Relaxed point defects in Hg3CdTe4 (P-43m)

Each is one defect in a periodic cell, named by the atoms that it adds and removes. Nearby atoms may have rearranged, and its site needn't be the most stable one. Unless it was free, the lattice is the bulk crystal's, which may come from another functional.

One interstitial H atom (Cd6HHg18Te24, charge +1), loosely relaxed in r2SCAN+rVV10:
49
Lattice="6.5247 -6.5247 6.5247 6.5247 -6.5247 -6.5247 6.5247 13.0494 0" pbc="T T T"
H 7.386 -5.543 -5.675
Te 11.451 -1.596 -4.873
Te 8.147 1.618 -4.881
Te 11.37 4.841 -4.833
Te 8.393 -4.64 -4.655
Hg 9.793 0.016 -3.261
Hg 13.071 3.211 -3.252
Hg 9.74 6.548 -3.258
Hg 9.891 -6.656 -3.167
Hg 6.408 -3.136 -3.149
Te 11.385 -11.367 -1.663
Te 1.686 -1.674 -1.67
Te 11.439 -4.883 -1.617
Te 8.168 -1.592 -1.595
Te 14.681 -1.627 -1.619
Te 4.916 1.619 -1.637
Te 11.417 1.63 -1.615
Te 8.154 4.892 -1.623
Te 14.655 4.882 -1.618
Te 11.412 8.132 -1.624
Hg 3.384 3.392 -0.124
Cd 13.054 -6.515 0.014
Hg 16.277 -3.299 -0.009
Hg 9.804 -3.25 -0.003
Cd 6.539 0.032 0.028
Cd 13.032 -0.018 -0.008
Hg 9.788 3.267 -0.003
Hg 16.272 3.258 0.03
Cd 6.526 6.531 -0.021
Cd 13.043 6.521 0.011
Hg 9.795 9.748 0.028
Te 11.397 -8.14 1.615
Te 8.161 -4.892 1.602
Te 4.916 -1.648 1.611
Te 11.421 -1.633 1.639
Te 8.165 1.649 1.639
Te 14.656 1.613 1.619
Te 11.419 4.898 1.633
Te 8.148 8.141 1.624
Hg 9.787 -6.477 3.237
Hg 6.572 -3.267 3.233
Hg 9.794 0.008 3.246
Hg 13.032 3.239 3.238
Hg 9.768 6.511 3.247
Hg 13.06 -3.252 3.254
Hg 6.545 3.267 3.263
Te 8.137 -1.604 4.883
Te 11.415 1.631 4.896
Cd 12.659 6.12 6.147

One interstitial H atom (Cd6HHg18Te24, charge -1), loosely relaxed in r2SCAN+rVV10:
49
Lattice="6.5247 -6.5247 6.5247 6.5247 -6.5247 -6.5247 6.5247 13.0494 0" pbc="T T T"
Te 11.395 4.801 -4.928
Te 8.115 -4.827 -4.802
Hg 9.699 6.532 -3.509
Hg 9.78 -6.561 -3.311
Hg 9.769 0.012 -3.349
Hg 13.092 -3.294 -3.212
Hg 6.485 -3.198 -3.163
Hg 13.041 3.251 -3.195
Te 4.945 1.682 -1.667
Te 8.153 4.964 -1.681
Te 11.345 8.094 -1.701
Te 8.148 -8.145 -1.618
Te 11.399 -4.93 -1.636
Te 8.143 -1.564 -1.609
Te 14.711 -1.635 -1.636
Te 11.369 1.599 -1.635
Te 2.144 -1.106 -1.101
Hg 16.354 -3.41 -0.135
H 3.223 -0.093 -0.134
Cd 6.411 6.514 -0.07
Cd 13.007 -6.57 0.014
Hg 9.745 -3.291 -0.041
Cd 6.468 0.016 0.03
Cd 13.048 -0.027 -0.032
Hg 16.194 3.093 -0.028
Hg 3.285 3.215 0.03
Hg 9.753 3.331 -0.042
Cd 12.905 6.453 -0.015
Cd 19.449 0.098 0.113
Hg 9.874 9.635 0.115
Te 11.364 -8.247 1.579
Te 8.071 -4.921 1.571
Te 14.639 -4.883 1.588
Te 11.375 -1.651 1.582
Te 8.142 1.633 1.602
Te 11.496 4.71 1.648
Te 8.07 8.11 1.618
Te 4.977 -1.691 1.715
Te 14.484 1.685 1.653
Te 4.914 4.856 1.655
Hg 9.792 6.386 3.049
Hg 9.864 -6.436 3.097
Hg 13.068 -3.189 3.237
Hg 9.757 -0.013 3.25
Hg 6.576 -3.326 3.385
Hg 13.488 3.709 3.783
Te 11.47 1.616 4.731
Te 11.34 8.068 4.835
Te 8.175 -1.656 4.951

One interstitial Be atom (BeCd6Hg18Te24), loosely relaxed in r2SCAN+rVV10:
49
Lattice="6.5247 -6.5247 6.5247 6.5247 -6.5247 -6.5247 6.5247 13.0494 0" pbc="T T T"
Te 11.298 -1.625 -4.787
Te 11.369 4.947 -4.798
Hg 7.185 -3.863 -3.603
Hg 6.635 3.084 -3.321
Hg 9.877 -6.626 -3.216
Hg 12.914 -3.279 -3.144
Hg 9.675 0.042 -3.093
Hg 12.985 3.349 -3.139
Hg 9.755 6.595 -3.079
Te 4.882 -4.682 -1.723
Te 1.745 -1.566 -1.663
Te 7.898 -1.548 -1.681
Te 14.592 -1.609 -1.562
Te 4.824 1.523 -1.645
Te 17.78 1.717 -1.568
Te 8.05 4.889 -1.606
Te 8.08 -8.042 -1.538
Te 11.26 -4.849 -1.504
Te 11.365 1.663 -1.526
Be 3.638 -0.416 -0.311
Hg 9.725 -2.851 -0.102
Hg 3.262 3.446 -0.135
Hg 16.344 -3.164 -0.001
Hg 9.803 3.422 0.038
Cd 12.802 6.653 -0.039
Hg 9.82 -9.47 0.134
Cd 12.84 -6.537 0.118
Cd 12.975 0.006 0.095
Cd 6.672 0.168 0.146
Cd 6.394 6.472 0.064
Hg 9.603 9.449 0.063
Te 2.177 1.034 0.956
Te 8.062 -4.722 1.443
Te 14.743 -4.957 1.527
Te 4.895 -1.682 1.451
Te 14.791 1.587 1.538
Te 11.477 4.926 1.74
Te 11.42 -1.647 1.768
Te 8.187 1.811 1.761
Te 7.966 8.082 1.796
Te 11.585 -8.283 1.898
Hg 9.71 -6.467 2.792
Hg 13.248 3.144 3.203
Hg 9.807 0.098 3.303
Hg 9.745 6.48 3.305
Hg 6.701 -3.526 3.506
Te 8.039 -1.49 4.893
Te 11.472 1.71 4.922
Cd 12.868 6.427 6.381

One interstitial Be atom (BeCd6Hg18Te24, charge -2), loosely relaxed in r2SCAN+rVV10:
49
Lattice="6.5247 -6.5247 6.5247 6.5247 -6.5247 -6.5247 6.5247 13.0494 0" pbc="T T T"
Te 7.901 -4.985 -5.22
Te 8.214 1.412 -4.901
Te 11.492 4.68 -4.622
Te 12.254 -1.397 -4.163
Hg 9.882 -0.171 -3.287
Hg 9.825 6.514 -3.278
Hg 6.518 -3.836 -3.211
Hg 6.524 2.904 -3.195
Hg 13.257 3.146 -2.835
Hg 13.374 -3.739 -2.454
Te 8.376 -7.887 -1.883
Te 8.143 -1.813 -1.768
Te 8.115 4.809 -1.704
Te 17.69 1.535 -1.567
Te 4.767 1.56 -1.56
Te 11.399 1.557 -1.467
Te 11.226 -5.154 -1.447
Te 14.983 -1.679 -1.448
Te 11.268 8.064 -1.404
Hg 9.616 -9.549 -0.062
Cd 6.53 -0.18 -0.144
Hg 2.926 4.145 -0.112
Cd 13.116 6.321 -0.07
Hg 9.792 -3.231 0.008
Hg 3.151 -2.977 -0.023
Cd 19.28 -0.201 0.021
Cd 13.107 -0.129 0.023
Cd 6.566 6.433 -0.007
Hg 9.74 3.309 0.054
Cd 12.923 -6.717 0.153
Hg 16.502 -3.401 0.207
Be 4.482 3.468 1.327
Te 8.098 -4.954 1.584
Te 8.045 1.646 1.595
Te 14.707 1.604 1.595
Te 8.084 8.275 1.554
Te 11.523 -1.774 1.683
Te 4.867 -1.623 1.66
Te 11.465 4.817 1.681
Te 11.413 -8.4 1.793
Hg 4.363 1.291 1.971
Hg 9.765 -0.048 3.017
Hg 9.705 6.574 3.054
Hg 9.842 -6.535 3.164
Hg 6.303 -3.58 3.229
Hg 13.015 3.04 3.331
Te 7.698 -1.414 4.463
Te 14.51 4.931 4.784
Te 11.339 1.419 4.924

One interstitial Be atom (BeCd6Hg18Te24, charge -1, atomic moments summing to 0.6 μB), loosely relaxed in r2SCAN+rVV10:
49
Lattice="6.5247 -6.5247 6.5247 6.5247 -6.5247 -6.5247 6.5247 13.0494 0" pbc="T T T"
Te 8.212 1.453 -4.869
Te 11.436 4.67 -4.771
Te 7.717 -5.296 -4.484
Hg 9.921 -0.296 -3.416
Hg 6.698 3.258 -3.301
Hg 9.967 6.537 -3.298
Hg 6.275 -3.333 -3.177
Hg 13.166 -3.355 -2.789
Hg 13.155 3.339 -2.843
Te 8.434 -7.884 -1.849
Te 8.202 -1.761 -1.712
Te 8.291 4.891 -1.652
Te 11.414 1.482 -1.634
Te 5.138 1.679 -1.553
Te 8.097 11.461 -1.553
Te 11.309 -5.04 -1.549
Te 14.869 -1.564 -1.521
Te 17.807 1.615 -1.523
Te 11.333 8.094 -1.399
Cd 13.186 6.376 -0.059
Hg 9.771 -3.318 0.019
Cd 6.647 -0.227 0.041
Hg 9.756 3.103 0.01
Hg 16.071 3.439 -0.028
Cd 6.668 6.527 -0.045
Cd 12.97 -6.593 0.085
Hg 16.321 -3.387 0.073
Cd 19.354 -0.093 0.057
Cd 13.099 -0.013 0.063
Hg 9.666 9.817 0.113
Hg 2.105 3.245 0.158
Be 4.429 2.811 0.469
Te 11.484 -1.716 1.631
Te 5.266 4.758 1.619
Te 11.463 4.82 1.569
Te 11.308 -8.14 1.748
Te 8.178 -4.977 1.68
Te 4.868 -1.72 1.673
Te 8.139 1.584 1.726
Te 14.727 1.628 1.684
Te 8.047 8.189 1.748
Hg 4.279 1.166 2.032
Hg 9.866 6.552 3.112
Hg 6.37 -3.504 3.206
Hg 9.927 -0.012 3.221
Hg 13.081 3.277 3.283
Hg 9.806 -6.426 3.484
Te 7.903 -1.488 4.641
Te 11.482 1.602 4.922

One interstitial Zn atom (Cd12Hg36Te48Zn, charge +2), relaxed in r2SCAN+rVV10:
97
Lattice="6.5247 13.0494 6.5247 6.5247 6.5247 -13.0494 -6.5247 13.0494 -6.5247" pbc="T T T"
Hg 3.234 19.591 -16.179
Te 4.854 14.685 -14.694
Te 1.598 17.91 -14.662
Te 4.903 27.753 -14.616
Hg 3.239 16.309 -13.011
Cd -0.022 19.519 -13.01
Cd 6.494 19.549 -13.035
Hg 3.271 22.79 -13.006
Te 4.892 11.417 -11.507
Te 1.632 14.612 -11.425
Te -1.721 17.945 -11.412
Te 4.871 17.94 -11.407
Te 1.611 21.172 -11.421
Te 4.888 24.465 -11.426
Te 8.105 27.707 -11.389
Hg 0.211 16.53 -10.008
Hg 0.068 9.768 -9.777
Hg 3.33 13.023 -9.786
Hg 6.528 16.309 -9.811
Hg 3.232 19.565 -9.757
Hg 9.74 19.622 -9.763
Hg 0.004 22.819 -9.792
Hg 6.518 22.83 -9.798
Hg 3.254 26.11 -9.819
Hg 6.479 29.37 -9.776
Hg 6.37 9.962 -9.655
Te 4.918 8.091 -8.185
Te 1.656 11.422 -8.173
Te 8.238 11.404 -8.179
Te 4.94 14.652 -8.164
Te 8.139 17.946 -8.171
Te 4.899 21.192 -8.168
Te 1.628 24.476 -8.182
Te 8.146 24.468 -8.174
Te 4.886 27.707 -8.16
Te -1.674 14.658 -8.138
Te 1.637 17.933 -8.087
Hg 3.343 9.806 -6.596
Cd 6.571 12.997 -6.558
Zn -3.256 13.059 -6.607
Hg 9.75 22.808 -6.569
Hg 3.279 22.869 -6.593
Cd 0.051 13.032 -6.531
Hg 3.311 16.249 -6.525
Hg 9.736 16.351 -6.503
Hg -3.232 16.535 -6.545
Cd 0.009 19.611 -6.49
Cd 6.503 19.551 -6.539
Cd 13.011 19.55 -6.534
Cd 6.499 26.073 -6.542
Te 1.64 8.175 -4.989
Te -4.832 14.666 -4.966
Te -1.703 11.438 -4.936
Te 4.921 11.409 -4.913
Te 1.628 14.674 -4.908
Te 8.137 14.671 -4.916
Te 4.889 17.931 -4.904
Te 11.414 17.939 -4.899
Te 1.694 21.222 -4.902
Te 8.141 21.187 -4.928
Te 4.934 24.413 -4.907
Te -1.584 17.981 -4.841
Hg -0.183 22.673 -3.455
Hg 3.281 26.123 -3.483
Hg 3.315 13.078 -3.315
Hg 0.039 16.296 -3.256
Hg 6.519 16.299 -3.274
Hg 3.273 19.538 -3.253
Hg 9.755 19.564 -3.299
Hg 3.237 6.636 -3.246
Hg 0.159 9.64 -3.141
Te 1.6 4.927 -1.694
Te 1.635 11.483 -1.665
Te 8.146 17.942 -1.651
Te 4.925 21.183 -1.665
Te 4.901 8.177 -1.602
Te -1.603 14.689 -1.621
Te 4.905 14.673 -1.632
Te 1.638 17.94 -1.627
Te 1.692 24.492 -1.636
Hg 9.767 16.284 -0.052
Cd 0.021 6.564 -0.04
Hg 3.258 9.859 -0.018
Cd 6.55 13.045 -0.021
Hg 3.254 16.28 -0.014
Cd 0.012 19.542 0.002
Cd 6.513 19.549 -0.018
Hg 3.237 22.653 -0.01
Te 1.642 8.179 1.594
Te 4.875 11.49 1.629
Te 1.61 14.675 1.608
Te 8.101 14.723 1.61
Te 4.874 17.941 1.598
Hg 3.26 19.548 3.24
Hg 3.287 6.62 3.257
Hg 6.453 16.331 3.26
Te 4.9 14.67 4.893

One interstitial F atom (Cd12FHg36Te48, charge -1), relaxed in r2SCAN+rVV10:
97
Lattice="6.5247 13.0494 6.5247 6.5247 6.5247 -13.0494 -6.5247 13.0494 -6.5247" pbc="T T T"
Te 1.576 21.197 -17.953
Hg 0.027 16.344 -16.271
Te 1.661 18.017 -14.723
Te 4.896 27.732 -14.662
Te 4.886 14.657 -14.642
Te 4.896 21.202 -14.622
Hg 3.225 16.354 -13.094
Cd -0.002 19.582 -13.083
Hg 3.277 9.798 -13.041
Cd 6.525 13.02 -13.031
Cd 6.526 19.563 -13.031
Hg 3.249 22.844 -13.041
Te 4.859 11.442 -11.383
Te 1.659 14.663 -11.446
Te 4.884 17.937 -11.42
Te -1.639 17.978 -11.44
Te 1.622 21.192 -11.425
Te 4.881 24.472 -11.412
Te 8.104 27.704 -11.414
Hg 0.032 16.336 -9.868
Hg 3.261 6.554 -9.779
Hg 6.504 9.78 -9.797
Hg 9.786 13.068 -9.777
Hg 6.527 16.318 -9.797
Hg 3.252 19.567 -9.786
Hg -0.003 22.825 -9.792
Hg 6.529 22.838 -9.796
Hg 3.258 26.117 -9.778
Hg 0.056 9.857 -9.708
Hg 3.166 12.99 -9.707
Te -1.639 14.695 -8.305
Te 8.148 11.418 -8.161
Te 4.911 14.657 -8.187
Te 1.626 17.939 -8.154
Te 8.152 17.951 -8.152
Te 4.901 21.196 -8.165
Te 1.625 24.464 -8.157
Te 8.152 24.468 -8.156
Te 4.862 8.192 -8.133
Te 4.897 27.729 -8.15
Te 1.465 11.57 -8.005
Hg 3.166 9.865 -6.587
Hg 3.35 16.352 -6.562
Hg 3.263 3.264 -6.516
Cd 6.513 13.038 -6.528
Hg -3.144 16.19 -6.467
Hg 9.783 16.317 -6.512
Cd -0.001 19.588 -6.525
Cd 6.548 19.605 -6.519
Cd 13.026 19.558 -6.526
Hg 3.266 22.824 -6.532
Cd 6.52 26.093 -6.52
Cd -0.265 13.312 -6.252
F -1.555 14.622 -4.96
Te 1.649 8.13 -4.912
Te -1.654 11.266 -4.873
Te 4.896 11.393 -4.911
Te 1.796 14.697 -4.895
Te 8.138 14.671 -4.903
Te 11.405 17.941 -4.875
Te -1.638 17.997 -4.897
Te 4.923 17.981 -4.889
Te 1.635 21.2 -4.893
Te 8.147 21.243 -4.876
Te 4.903 24.442 -4.906
Hg -3.134 13.127 -3.384
Hg -0.089 16.152 -3.421
Hg -3.263 6.542 -3.267
Hg 6.516 16.308 -3.26
Hg 0.006 22.834 -3.253
Hg 3.233 26.079 -3.324
Hg 0.017 3.316 -3.227
Hg 3.226 6.492 -3.231
Hg 0.026 9.707 -3.236
Hg 3.329 13.026 -3.227
Hg 3.221 19.534 -3.224
Te 1.547 17.892 -1.694
Te 4.905 21.179 -1.658
Te 1.661 4.861 -1.561
Te 4.889 8.151 -1.636
Te 1.625 11.419 -1.638
Te 4.904 14.694 -1.593
Te 8.154 17.944 -1.634
Te 1.634 24.467 -1.628
Hg 3.257 9.788 -0.009
Cd 6.523 13.037 0.008
Hg 3.217 16.375 -0.033
Cd 0.001 19.533 -0.02
Cd 6.515 19.567 0.002
Hg 3.235 22.758 -0.023
Te 1.626 8.157 1.622
Te 4.891 11.411 1.634
Te 1.636 14.682 1.62
Te 8.117 14.696 1.621
Te 4.886 17.944 1.63
Hg 3.264 13.062 3.262
Te 4.896 14.683 4.892

One interstitial F atom (Cd12FHg36Te48, charge +1), relaxed in r2SCAN+rVV10:
97
Lattice="6.5247 13.0494 6.5247 6.5247 6.5247 -13.0494 -6.5247 13.0494 -6.5247" pbc="T T T"
F 0.602 20.411 -17.949
Hg 0.037 16.383 -16.293
Te 1.686 18.107 -14.816
Te 5.054 21.201 -14.484
Hg 3.26 16.375 -13.25
Cd -0.003 19.542 -13.074
Cd 6.479 13.051 -13
Hg 3.269 22.754 -12.984
Cd 6.499 26.051 -13.014
Cd 6.558 19.443 -12.846
Te 1.655 14.718 -11.557
Te 4.884 11.383 -11.422
Te 8.125 14.676 -11.401
Te 4.791 17.865 -11.36
Te -1.643 17.952 -11.445
Te 1.569 21.18 -11.393
Te 4.88 24.454 -11.367
Te 8.114 27.707 -11.393
Te 8.133 21.195 -11.316
Hg 3.325 6.606 -9.885
Hg 3.296 13.165 -9.884
Hg 0.167 16.423 -9.897
Hg 3.225 19.604 -9.756
Hg 3.285 26.141 -9.768
Hg -0.007 9.897 -9.73
Hg 6.537 16.345 -9.742
Hg 0.023 22.869 -9.725
Hg 6.534 22.909 -9.698
Hg 6.645 10.153 -9.612
Te -1.43 14.563 -8.354
Te 5.056 8.174 -8.297
Te 1.686 11.503 -8.196
Te 4.926 14.65 -8.122
Te 1.587 17.969 -8.06
Te 8.185 17.954 -8.137
Te 4.91 21.164 -8.135
Te 1.649 24.478 -8.12
Te 8.209 24.496 -8.105
Te 4.956 27.732 -8.142
Te 8.255 11.594 -7.904
Hg -3.188 16.343 -7.315
Hg 3.333 9.722 -6.727
Cd 12.76 19.249 -6.683
Hg 9.645 16.096 -6.591
Hg 3.105 22.624 -6.552
Hg 3.276 29.34 -6.572
Cd 0.018 12.986 -6.464
Hg 3.243 16.251 -6.549
Cd 6.507 19.509 -6.49
Hg 9.749 22.741 -6.507
Cd 6.479 26.028 -6.479
Cd -0.264 19.308 -6.378
Cd 6.4 13.04 -6.327
Te 1.607 8.253 -5.007
Te 4.809 24.333 -4.972
Te -1.683 11.428 -4.895
Te 1.581 14.692 -4.869
Te 11.264 17.771 -4.897
Te 4.853 17.907 -4.884
Te 1.432 21.079 -4.882
Te 8.078 21.211 -4.872
Te 4.793 11.31 -4.84
Te 8.058 14.682 -4.775
Te -4.396 15.291 -4.786
Te -1.985 17.587 -4.792
Hg 3.321 6.731 -3.419
Hg 3.289 26.107 -3.422
Hg -3.232 6.552 -3.258
Hg 0.067 9.901 -3.276
Hg 3.256 13.091 -3.273
Hg -3.048 13.281 -3.253
Hg 3.283 19.65 -3.321
Hg 0.021 16.35 -3.177
Hg 0.078 22.945 -3.212
Hg 6.524 16.449 -3.135
Te 1.568 5.085 -1.809
Te -1.555 8.177 -1.683
Te 4.935 8.083 -1.572
Te 1.66 11.451 -1.569
Te 4.896 14.682 -1.62
Te 1.652 17.997 -1.633
Te 8.231 18.043 -1.606
Te -1.572 21.195 -1.645
Te 4.912 21.21 -1.637
Te 1.736 24.523 -1.603
Hg 3.261 9.72 -0.023
Cd 6.474 13.008 0.01
Hg 3.149 16.216 -0.027
Cd 6.5 19.549 0.021
Hg 3.246 22.74 0.027
Te 4.873 11.38 1.646
Te 8.124 14.688 1.58
Te 4.806 17.927 1.564
Hg 6.521 16.378 3.149
Hg 3.271 6.583 3.27
Hg 3.343 13.076 3.298
Te 4.972 14.729 4.902

One interstitial O atom (Cd6Hg18OTe24, charge +2), loosely relaxed in r2SCAN+rVV10:
49
Lattice="6.5247 -6.5247 6.5247 6.5247 -6.5247 -6.5247 6.5247 13.0494 0" pbc="T T T"
Cd 13.033 6.532 -6.436
Te 11.42 -1.629 -4.889
Te 8.177 1.524 -4.858
Te 11.406 4.859 -4.879
Te 8.129 -4.879 -4.82
Hg 9.787 -6.533 -3.273
Hg 13.014 -3.248 -3.245
Hg 9.883 -0.018 -3.18
Hg 13.047 3.288 -3.236
Hg 9.842 6.434 -3.167
Hg 6.574 -3.301 -3.08
Te 8.147 -8.132 -1.618
Te 11.424 -4.921 -1.632
Te 8.153 -1.553 -1.591
Te 14.612 -1.644 -1.567
Te 11.469 1.641 -1.577
Te 17.94 1.573 -1.584
Te 11.371 8.151 -1.574
Te 2.016 -1.271 -1.501
Te 4.525 1.242 -1.507
Te 8.138 4.839 -1.549
O 3.413 -0.152 -0.591
Hg 9.809 -3.262 -0.111
Hg 16.292 3.269 -0.083
Cd 6.53 -6.514 -0.018
Cd 13.033 -6.526 -0.012
Hg 16.238 -3.247 0.034
Hg 9.857 3.236 0.041
Cd 6.518 6.514 0.018
Cd 6.585 0.012 0.122
Cd 13.04 0.003 0.087
Hg 3.255 3.256 0.071
Hg 9.762 9.704 0.126
Te 11.544 -8.315 1.578
Te 8 -4.692 1.552
Te 4.898 -1.643 1.673
Te 11.295 -1.597 1.668
Te 14.794 1.588 1.662
Te 8.176 1.684 1.686
Te 11.391 5.007 1.67
Te 8.107 8.117 1.69
Hg 9.755 -6.508 2.506
Hg 13.347 -2.947 2.886
Hg 12.738 2.937 2.867
Hg 6.446 -3.19 3.436
Hg 9.737 0.076 3.379
Hg 9.698 6.529 3.374
Te 8.184 -1.627 4.96
Te 11.442 1.684 4.973

One interstitial O atom (Cd6Hg18OTe24, charge +4), relaxed in r2SCAN+rVV10:
49
Lattice="6.5247 -6.5247 6.5247 6.5247 -6.5247 -6.5247 6.5247 13.0494 0" pbc="T T T"
Cd 6.543 -6.473 -6.447
Te 8.207 1.487 -4.855
Te 11.423 4.877 -4.917
Te 8.049 -4.83 -4.744
Hg 9.758 -6.501 -3.295
Hg 12.974 -3.251 -3.304
Hg 13.083 3.352 -3.273
Hg 10.014 0 -3.199
Hg 9.777 6.287 -3.149
Hg 6.472 -3.189 -2.996
Te 8.174 -8.132 -1.598
Te 11.417 -4.911 -1.632
Te 8.162 -1.486 -1.614
Te 11.524 1.661 -1.576
Te 11.299 8.142 -1.626
Te 14.581 -1.708 -1.528
Te 2.019 -1.296 -1.464
Te 4.511 1.235 -1.462
Te 8.116 4.748 -1.536
O 3.592 -0.348 -0.653
Cd 6.508 -6.481 -0.074
Hg 9.851 -3.183 -0.15
Hg 16.307 3.241 -0.057
Cd 13.03 -6.526 -0.016
Cd 6.548 6.492 0.004
Hg 16.244 -3.302 0.055
Cd 13.054 0.001 0.116
Cd 6.638 0.109 0.143
Hg 3.13 3.188 0.052
Hg 9.906 3.208 0.078
Hg 9.737 9.625 0.184
Te 7.97 -4.623 1.485
Te 11.478 -8.25 1.611
Te 4.853 -1.581 1.595
Te 4.855 4.852 1.563
Te 11.289 -1.568 1.694
Te 14.832 1.55 1.676
Te 11.393 5.037 1.666
Te 8.105 8.058 1.747
Te 8.242 1.682 1.758
Hg 9.617 -6.485 2.525
Hg 13.342 -2.979 2.818
Hg 12.798 2.98 2.803
Hg 6.366 -3.136 3.346
Hg 9.827 0.119 3.503
Hg 9.673 6.443 3.465
Te 8.153 -1.644 4.92
Te 11.435 8.115 4.908
Te 11.535 1.742 4.981

One interstitial O atom (Cd6Hg18OTe24, charge +1, atomic moments summing to 0.7 μB), loosely relaxed in r2SCAN+rVV10:
49
Lattice="6.5247 -6.5247 6.5247 6.5247 -6.5247 -6.5247 6.5247 13.0494 0" pbc="T T T"
Te 11.473 -1.501 -4.778
Te 8.21 1.632 -4.835
Te 11.37 4.938 -4.819
Te 8.691 -4.58 -4.555
Hg 6.395 -3.393 -3.448
Hg 13.034 3.216 -3.354
Hg 9.763 0.054 -3.078
Hg 9.744 6.561 -3.14
Hg 10.131 -6.72 -2.913
Te 8.053 -1.677 -1.682
Te 14.576 4.947 -1.678
Te 11.355 -11.327 -1.588
Te 4.873 -4.832 -1.58
Te 14.663 -1.637 -1.626
Te 4.878 1.588 -1.612
Te 11.454 1.692 -1.566
Te 8.079 4.879 -1.615
Te 11.519 -4.795 -1.47
Hg 3.585 3.618 -0.23
Cd 6.487 -6.484 0.023
Hg 16.293 -3.221 0.031
Hg 3.177 -3.148 -0.015
Hg 9.73 -3.124 0.025
Cd 6.556 0.008 0.01
Cd 13.034 -0.029 0
Hg 9.764 3.326 0.011
Hg 16.196 3.365 0.015
Cd 6.535 6.589 -0.009
Cd 13.107 -6.534 0.11
O 1.667 0.689 0.71
Te 11.349 -8.103 1.647
Te 8.201 -4.908 1.604
Te 4.907 -1.621 1.622
Te 8.186 1.611 1.625
Te 14.71 1.572 1.599
Te 11.4 4.93 1.647
Te 8.202 8.161 1.624
Te 11.401 -1.592 1.684
Hg 13 3.148 3.128
Hg 6.5 -3.379 3.186
Hg 13.01 -3.305 3.231
Hg 6.568 3.222 3.219
Hg 9.759 0.005 3.346
Hg 9.781 6.534 3.311
Hg 9.673 -6.543 3.359
Te 14.552 4.796 4.805
Te 8.058 -1.666 4.895
Te 11.389 1.664 4.924
Cd 12.862 6.407 6.391

One interstitial O atom (Cd6Hg18OTe24, charge +3, atomic moments summing to 0.7 μB), loosely relaxed in r2SCAN+rVV10:
49
Lattice="6.5247 -6.5247 6.5247 6.5247 -6.5247 -6.5247 6.5247 13.0494 0" pbc="T T T"
Cd 6.525 -6.518 -6.443
Te 11.414 -1.63 -4.88
Te 8.183 1.514 -4.854
Te 11.417 4.864 -4.874
Te 8.13 -4.881 -4.813
Hg 9.8 -6.532 -3.272
Hg 13.004 -3.256 -3.239
Hg 9.906 0.004 -3.159
Hg 13.068 3.3 -3.233
Hg 9.821 6.4 -3.154
Hg 6.568 -3.296 -3.09
Te 8.158 -8.123 -1.607
Te 11.419 -4.921 -1.615
Te 8.14 -1.542 -1.602
Te 17.947 1.564 -1.589
Te 11.484 1.661 -1.563
Te 8.114 4.818 -1.551
Te 11.349 8.163 -1.595
Te 14.607 -1.658 -1.539
Te 2.011 -1.277 -1.532
Te 4.514 1.245 -1.535
O 3.433 -0.18 -0.646
Hg 9.802 -3.237 -0.124
Hg 16.297 3.252 -0.094
Cd 6.508 -6.503 -0.045
Cd 13.039 -6.536 -0.013
Cd 6.52 6.513 0.029
Hg 16.253 -3.255 0.054
Cd 6.571 0.019 0.122
Cd 13.038 0.006 0.11
Hg 9.841 3.233 0.051
Hg 3.251 3.257 0.075
Hg 9.746 9.701 0.122
Te 7.985 -4.688 1.528
Te 11.537 -8.317 1.571
Te 4.894 -1.651 1.669
Te 11.282 -1.598 1.683
Te 14.806 1.593 1.674
Te 8.178 1.676 1.701
Te 11.389 5.017 1.665
Te 8.115 8.113 1.703
Hg 9.733 -6.51 2.472
Hg 13.323 -2.976 2.88
Hg 12.785 2.99 2.877
Hg 6.447 -3.198 3.426
Hg 9.762 0.1 3.415
Hg 9.682 6.497 3.391
Te 8.187 -1.632 4.95
Te 11.481 1.716 4.975

One interstitial Fe atom (Cd6FeHg18Te24, charge +2, atomic moments summing to 3.7 μB), relaxed in r2SCAN+rVV10:
49
Lattice="6.5247 -6.5247 6.5247 6.5247 -6.5247 -6.5247 6.5247 13.0494 0" pbc="T T T"
Te 8.165 -4.891 -4.906
Te 8.156 1.583 -4.876
Te 11.413 4.868 -4.928
Hg 9.846 0.011 -3.266
Hg 13.01 3.282 -3.263
Hg 9.757 6.441 -3.313
Hg 9.81 -6.549 -3.182
Hg 6.38 -3.094 -3.072
Te 11.461 8.028 -1.682
Te 11.446 -4.892 -1.645
Te 8.22 -1.619 -1.616
Te 14.648 -1.629 -1.594
Te 4.862 1.608 -1.617
Te 11.452 1.618 -1.617
Te 17.893 1.619 -1.648
Te 14.673 4.872 -1.636
Te 1.722 -1.619 -1.541
Te 8.192 4.895 -1.549
Cd 6.563 -6.564 0.017
Cd 13.024 -6.513 0.015
Hg 9.82 -3.308 -0.019
Hg 16.259 -3.274 0.002
Cd 6.597 -0.013 0.015
Cd 13.044 0.004 0.048
Cd 19.508 0.01 -0.021
Fe 3.27 0.143 0.001
Hg 9.855 3.225 0.021
Hg 16.269 3.231 -0.015
Hg 3.214 3.411 -0.048
Cd 6.507 6.505 0.016
Hg 9.777 9.496 -0.034
Te 4.813 -1.646 1.53
Te 11.411 -8.186 1.591
Te 8.124 -4.859 1.61
Te 11.375 -1.632 1.639
Te 8.159 1.653 1.63
Te 4.894 4.871 1.635
Te 14.689 1.633 1.667
Te 11.43 4.917 1.65
Te 8.101 8.113 1.681
Hg 9.754 -6.539 3.132
Hg 13.257 -3.052 3.099
Hg 9.82 0.073 3.246
Hg 12.956 3.186 3.215
Hg 6.551 3.277 3.261
Hg 9.743 6.471 3.264
Hg 6.56 -3.329 3.36
Te 8.119 -1.548 4.845
Te 11.42 1.635 4.95
